Relaxed surfaces of MoCN2Zr2 (I4/mmm)

Miller indices refer to the conventional cell with roughly a = 3.2 Å, c = 13.9 Å. A slab's termination, or an adsorbate's site, needn't be the most stable one. Unless it was free, the lattice is the bulk crystal's, which may come from another functional.

A (110) slab (5 C, 5 Mo, 10 N and 10 Zr atoms), relaxed in r2SCAN:
30
Lattice="4.4883 0 0 -2.2441 6.9103 0 0 0 23.9765" pbc="T T F"
C 2.244 0 7.378
N 0 2.323 7.506
N 2.244 4.587 7.506
Zr 2.244 2.205 7.561
Zr 0 4.705 7.561
Mo 0 0 7.75
Zr 0 2.212 9.747
N 2.244 2.329 9.713
N 0 4.582 9.713
Zr 2.244 4.698 9.747
C 0 0 9.77
Mo 2.244 0 9.785
Mo 0 0 11.988
C 2.244 0 11.988
Zr 2.244 2.198 11.988
N 0 2.343 11.988
N 2.244 4.567 11.988
Zr 0 4.712 11.988
C 0 0 14.206
Mo 2.244 0 14.191
Zr 0 2.212 14.229
Zr 2.244 4.698 14.229
N 2.244 2.329 14.264
N 0 4.582 14.264
Mo 0 0 16.227
Zr 2.244 2.205 16.415
Zr 0 4.705 16.415
N 0 2.323 16.471
N 2.244 4.587 16.471
C 2.244 0 16.598

A (001) slab (2 C, 2 Mo, 4 N and 4 Zr atoms), relaxed in r2SCAN:
12
Lattice="3.1737 0 0 0 3.1737 0 0 0 26.5744" pbc="T T F"
N 0 0 7.51
Zr 1.587 1.587 7.681
C 1.587 1.587 9.802
Mo 0 0 9.889
Zr 1.587 1.587 12.028
N 0 0 12.183
N 1.587 1.587 14.392
Zr 0 0 14.546
Mo 1.587 1.587 16.685
C 0 0 16.772
Zr 0 0 18.893
N 1.587 1.587 19.065

A (118) slab (8 C, 8 Mo, 16 N and 16 Zr atoms), relaxed in r2SCAN:
48
Lattice="4.4883 0 0 2.2441 11.3283 0 0 0 28.2783" pbc="T T F"
N 4.488 7.027 7.706
Zr 2.244 7.087 7.799
N 2.244 5.258 8.889
Zr 4.488 5.299 9.06
C 2.244 8.56 9.264
Mo 4.488 8.245 9.557
N 4.488 3.462 10.247
Zr 2.244 3.584 10.403
C 4.488 6.655 10.736
Mo 2.244 6.692 10.768
Zr 2.244 9.69 11.108
N 4.488 9.778 11.202
N 2.244 1.78 11.657
Zr 4.488 1.878 11.735
C 2.244 4.862 12.089
Mo 4.488 4.957 12.154
Zr 4.488 7.977 12.533
N 2.244 8.086 12.577
N 2.244 11.247 12.866
Zr 4.488 11.321 12.895
C 4.488 3.16 13.459
Mo 2.244 3.095 13.578
Zr 2.244 6.182 13.881
N 4.488 6.27 14.004
N 4.488 9.472 14.275
Zr 2.244 9.56 14.397
Mo 4.488 1.319 14.701
C 2.244 1.254 14.819
Zr 4.488 4.421 15.384
N 2.244 4.495 15.412
N 2.244 7.656 15.701
Zr 4.488 7.765 15.745
Mo 4.488 10.785 16.124
C 2.244 10.88 16.189
Zr 2.244 2.536 16.543
N 4.488 2.633 16.622
N 4.488 5.964 17.077
Zr 2.244 6.052 17.17
Mo 2.244 9.05 17.511
C 4.488 9.087 17.543
Zr 4.488 0.829 17.876
N 2.244 0.951 18.031
Mo 4.488 7.497 18.721
C 2.244 7.182 19.015
Zr 4.488 10.443 19.219
N 2.244 10.484 19.389
Zr 2.244 8.655 20.479
N 4.488 8.715 20.572

A (116) slab (7 C, 7 Mo, 14 N and 14 Zr atoms), relaxed in r2SCAN:
42
Lattice="4.4883 0 0 0 9.6477 0 0 0 27.8991" pbc="T T F"
N 0 8.34 7.694
Zr 2.244 8.397 7.776
C 2.244 0.395 9.042
N 2.244 6.755 9.126
Zr 0 6.809 9.268
Mo 0 0.15 9.358
Zr 2.244 1.782 10.696
N 0 1.892 10.781
N 0 5.184 10.75
Zr 2.244 5.302 10.827
C 0 8.328 10.768
Mo 2.244 8.435 10.77
Zr 0 3.599 12.24
Zr 0 0.269 12.326
N 2.244 3.562 12.265
C 2.244 6.771 12.323
N 2.244 0.389 12.371
Mo 0 6.711 12.511
N 0 1.983 13.873
C 0 5.201 13.95
Mo 2.244 5.201 13.95
Zr 2.244 8.315 13.922
Zr 2.244 2.088 13.977
N 0 8.42 14.027
Mo 0 3.691 15.388
N 2.244 0.366 15.528
Zr 0 0.486 15.573
C 2.244 3.631 15.577
N 2.244 6.84 15.634
Zr 0 6.803 15.659
Mo 2.244 1.968 17.129
C 0 2.075 17.131
Zr 2.244 5.101 17.072
N 0 5.218 17.149
N 0 8.511 17.118
Zr 2.244 8.621 17.203
Mo 0 0.605 18.541
Zr 0 3.593 18.631
N 2.244 3.648 18.774
C 2.244 0.36 18.858
Zr 2.244 2.005 20.123
N 0 2.062 20.205

A (114) slab (6 C, 6 Mo, 12 N and 12 Zr atoms), relaxed in r2SCAN:
36
Lattice="4.4883 0 0 2.2441 8.24 0 0 0 26.9505" pbc="T T F"
N 2.244 1.536 7.659
Zr 4.488 1.62 7.729
C 4.488 3.412 8.755
Mo 2.244 3.311 9.095
N 4.488 0.328 9.391
Zr 2.244 0.331 9.466
Zr 4.488 5.16 10.031
N 2.244 5.303 10.062
C 2.244 2.08 10.674
Mo 4.488 2.114 10.816
Zr 2.244 7.214 11.174
N 4.488 7.201 11.234
Zr 2.244 3.988 11.895
N 4.488 4.12 11.935
C 4.488 0.838 12.545
Mo 2.244 0.911 12.59
N 2.244 5.981 13.108
Zr 4.488 6.09 13.184
Zr 4.488 2.739 13.766
N 2.244 2.848 13.842
Mo 2.244 7.918 14.36
C 4.488 7.992 14.406
N 4.488 4.709 15.016
Zr 2.244 4.841 15.055
N 4.488 1.628 15.717
Zr 2.244 1.615 15.776
Mo 4.488 6.715 16.135
C 2.244 6.749 16.277
N 2.244 3.526 16.889
Zr 4.488 3.669 16.919
Zr 4.488 0.258 17.485
N 2.244 0.261 17.559
Mo 2.244 5.518 17.856
C 4.488 5.417 18.196
Zr 4.488 7.21 19.222
N 2.244 7.293 19.291
